Relaxed surfaces of MnHfO3 (R3c)

Miller indices refer to the conventional cell with roughly a = 5.5 Å, c = 13.9 Å. A slab's termination, or an adsorbate's site, needn't be the most stable one. Unless it was free, the lattice is the bulk crystal's, which may come from another functional.

A (01-12) slab (6 Hf, 6 Mn and 18 O atoms), relaxed in r2SCAN+U with the first 10 atoms held:
30
Lattice="5.3896 0 0 0 5.7117 0 0 0 25.1781" pbc="T T F"
O 1.996 2.791 11.414
O 0.698 5.647 11.414
Mn 2.695 0.568 11.717
Mn 0 3.424 11.717
O 4.313 1.923 12.75
O 3.772 4.779 12.75
Hf 0 0.32 13.411
Hf 2.695 3.176 13.411
O 1.775 1.264 13.764
O 0.92 4.12 13.764
O 3.459 2.32 7.626
O 4.626 5.176 7.626
Mn 2.823 0.357 7.829
Mn 5.261 3.213 7.829
O 1.025 1.693 8.787
O 1.67 4.549 8.787
Hf 5.372 0.041 9.379
Hf 2.713 2.897 9.379
O 3.61 0.951 9.953
O 4.474 3.807 9.953
O 4.584 0.306 15.395
O 3.502 3.162 15.395
Mn 2.516 0.697 15.595
Mn 0.18 3.554 15.596
O 1.175 2.093 16.782
O 1.522 4.949 16.782
Hf 5.212 0.513 17.233
Hf 2.874 3.369 17.233
O 3.761 1.693 17.868
O 4.326 4.548 17.867

A (11-26) slab (12 Hf, 12 Mn and 36 O atoms), relaxed in r2SCAN+U with the first 20 atoms held:
60
Lattice="7.8531 0 0 -3.6989 8.571 0 0 0 24.8128" pbc="T T F"
Mn -1.209 4.562 11.136
Mn 2.718 4.562 11.136
O -0.071 8.541 11.08
O 2.366 2.477 11.227
O 0.888 5.606 11.332
O 6.292 1.16 11.691
Hf 0.461 1.893 11.671
Hf 4.387 1.893 11.671
O 3.856 6.51 11.796
O 4.814 3.871 11.943
O -0.071 3.457 12.87
Mn -0.981 8.049 12.926
Mn 2.945 8.049 12.926
O -1.333 5.965 13.017
O 0.888 0.522 13.122
O 2.593 4.647 13.481
Hf 0.688 5.381 13.461
Hf 4.615 5.381 13.461
O 3.856 1.426 13.586
O 1.115 7.358 13.733
O -0.097 1.595 7.634
O 6.049 4.065 7.555
Mn -1.489 6.205 7.636
O 2.314 2.951 7.771
Mn 2.551 6.249 7.765
O 4.428 6.878 7.784
O 0.725 5.506 8.041
Hf 0.178 3.483 8.106
Mn 1.751 0.835 8.216
O -0.569 7.975 8.21
Hf 4.2 3.465 8.29
Mn 6.52 1.006 9.213
O 3.617 4.969 9.354
O 2.32 7.536 9.4
O 4.779 2.124 9.514
O -1.583 6.158 9.901
Hf 4.412 6.994 9.909
Hf 0.342 7.105 9.85
O -0.212 3.132 9.981
O 0.609 0.377 10.085
Mn -1.147 2.776 14.452
O 4.069 6.897 14.643
Mn 2.976 2.843 14.676
O 6.479 0.827 14.766
O 5.098 4.002 14.919
O -1.126 8.156 15.307
Hf 0.589 0.177 15.364
Hf 4.598 0.188 15.408
O 0.153 4.938 15.407
O 1.087 2.283 15.529
O 4.183 1.944 16.343
Mn -0.864 6.571 16.627
O 1.13 7.292 16.729
Hf 0.825 3.738 16.776
Hf 4.915 3.809 16.926
Mn 3.216 6.585 16.917
O 2.758 4.338 17.135
O 4.16 8.342 17.101
O 5.253 5.725 17.183
O -1.012 3.389 17.455

A (01-15) slab (10 Hf, 10 Mn and 30 O atoms), relaxed in r2SCAN+U with the first 18 atoms held:
50
Lattice="5.3896 0 0 2.6948 9.1355 0 0 0 26.99" pbc="T T F"
Mn 2.695 4.721 11.469
Hf 2.695 1.191 11.671
O 3.772 2.923 11.76
O 7.386 6.86 12.149
O 0.92 1.893 12.394
Mn 5.39 7.301 12.693
Hf 5.39 3.771 12.895
O 4.313 5.503 12.984
O 3.393 0.305 13.372
O 1.775 4.473 13.618
Mn 5.39 0.746 13.916
Hf 2.695 6.352 14.118
O 3.772 8.084 14.207
O 4.691 2.885 14.596
O 6.309 7.054 14.841
Mn 2.695 3.327 15.14
Hf 5.39 8.932 15.342
O 1.618 1.529 15.431
O 2.79 1.13 7.262
O 1.585 4.514 7.898
Mn 2.545 6.284 7.976
Hf 2.668 2.753 8.196
O 3.393 7.954 8.47
Mn 5.269 8.738 8.556
O 4.502 3.314 8.695
O 6.313 6.927 9.139
Hf 5.397 5.097 9.276
O 1.924 1.913 9.788
O 3.563 5.757 9.881
Mn 5.328 2.11 10.306
O 4.257 0.351 10.436
Hf 2.69 7.807 10.436
O 6.1 4.338 10.894
O 4.401 8.495 11.167
O 3.347 5.511 15.785
O 4.477 0.455 15.999
Mn 5.301 5.737 16.222
Hf 5.389 2.365 16.655
O 6.45 4.129 16.709
O 4.748 7.978 17.043
O 3.644 3.153 17.133
Mn 2.747 8.534 17.557
Hf 2.683 4.697 18.037
O 0.468 1.256 18.21
O 7.212 6.798 18.186
O 4.375 5.675 18.642
Hf 5.413 7.313 18.821
Mn 1.996 1.665 19.52
O 2.125 3.609 19.478
O 5.152 8.911 19.833

A (0001) slab (24 Hf, 24 Mn and 72 O atoms), relaxed in r2SCAN+U with the first 56 atoms held:
120
Lattice="10.7792 0 0 -5.3896 9.3351 0 0 0 30.064" pbc="T T F"
O 0.698 1.465 12.29
O 6.088 1.465 12.29
O -1.775 3.33 12.29
O 3.614 3.33 12.29
O 1.077 4.54 12.29
O 6.466 4.54 12.29
O -1.996 6.133 12.29
O 3.393 6.133 12.29
O -4.47 7.998 12.29
O 0.92 7.998 12.29
O -1.618 9.207 12.29
O 3.772 9.207 12.29
Mn 2.695 1.556 12.985
Mn 8.084 1.556 12.985
Mn 0 6.223 12.985
Mn 5.39 6.223 12.985
Hf 0 0 13.701
Hf 5.39 0 13.701
Hf -2.695 4.668 13.701
Hf 2.695 4.668 13.701
O 1.775 0.219 14.684
O 7.165 0.219 14.684
O 4.313 1.428 14.684
O 9.702 1.428 14.684
O 1.996 3.021 14.684
O 7.386 3.021 14.684
O -0.92 4.886 14.684
O 4.47 4.886 14.684
O 1.618 6.096 14.684
O 7.008 6.096 14.684
O -0.698 7.688 14.684
O 4.691 7.688 14.684
Mn 0 3.112 15.38
Mn 5.39 3.112 15.38
Mn -2.695 7.779 15.38
Mn 2.695 7.779 15.38
Hf 2.695 1.556 16.096
Hf 8.084 1.556 16.096
Hf 0 6.223 16.096
Hf 5.39 6.223 16.096
O 0.92 1.774 17.079
O 6.309 1.774 17.079
O -1.618 2.984 17.079
O 3.772 2.984 17.079
O 0.698 4.577 17.079
O 6.088 4.577 17.079
O -1.775 6.442 17.079
O 3.614 6.442 17.079
O -4.313 7.651 17.079
O 1.077 7.651 17.079
O -1.996 9.244 17.079
O 3.393 9.244 17.079
Mn 0 0 17.774
Mn 5.39 0 17.774
Mn -2.695 4.668 17.774
Mn 2.695 4.668 17.774
Mn -2.695 7.779 7.344
O 2.8 0.476 7.441
O -0.987 6.672 7.441
O 6.272 6.854 7.441
Hf 2.728 1.396 9.098
Hf 8.084 1.556 9.138
Hf -0.155 6.275 9.098
Hf 5.512 6.332 9.098
O 1.632 2.981 9.824
O 4.687 4.59 9.824
O 1.766 6.431 9.824
O 7.351 0.005 9.904
O 4.512 1.697 9.905
O 9.794 1.696 9.904
O 7.108 2.966 9.904
O -0.786 4.579 9.905
O 4.358 7.727 9.905
O -3.594 6.366 10.067
O -1.021 7.707 10.067
O -3.469 9.264 10.067
Mn 2.695 4.667 10.51
Mn 5.393 0.019 10.727
Mn -2.68 4.655 10.727
Mn 5.371 9.329 10.726
Hf 0.049 3.143 11.228
Hf 5.338 3.139 11.228
Hf 2.697 7.721 11.228
Hf -2.695 7.779 11.327
Hf 0.045 3.09 18.481
Hf -2.736 7.751 18.482
Hf 2.691 7.83 18.482
Hf 5.39 3.111 18.553
O -0.714 1.483 19.441
O -1.031 4.533 19.443
O 1.98 6.176 19.443
O -0.949 7.961 19.443
O 4.463 7.975 19.441
O -3.748 9.212 19.44
O 1.806 3.253 19.538
O -3.476 6.144 19.538
O 1.669 9.273 19.539
O 4.746 1.487 19.597
O 7.118 3.366 19.598
O 4.304 4.481 19.597
Mn 2.676 1.451 20.419
Mn 8.185 1.592 20.42
Mn 5.308 6.292 20.419
Hf -2.452 4.709 20.734
Hf 2.537 4.857 20.733
Hf -0.085 9.104 20.733
Hf 0 0 20.899
O 3.705 0.18 21.811
O 9.007 0.218 21.787
O 1.076 1.425 21.787
O 8.771 3.119 21.811
O 3.693 6.036 21.811
O 6.087 7.691 21.787
O 1.066 4.597 22.108
O -1.942 6.114 22.109
O 0.876 7.96 22.109
Mn -0.077 2.945 22.167
Mn 2.878 7.795 22.167
Mn -2.8 7.93 22.168
Mn 0 6.223 22.349
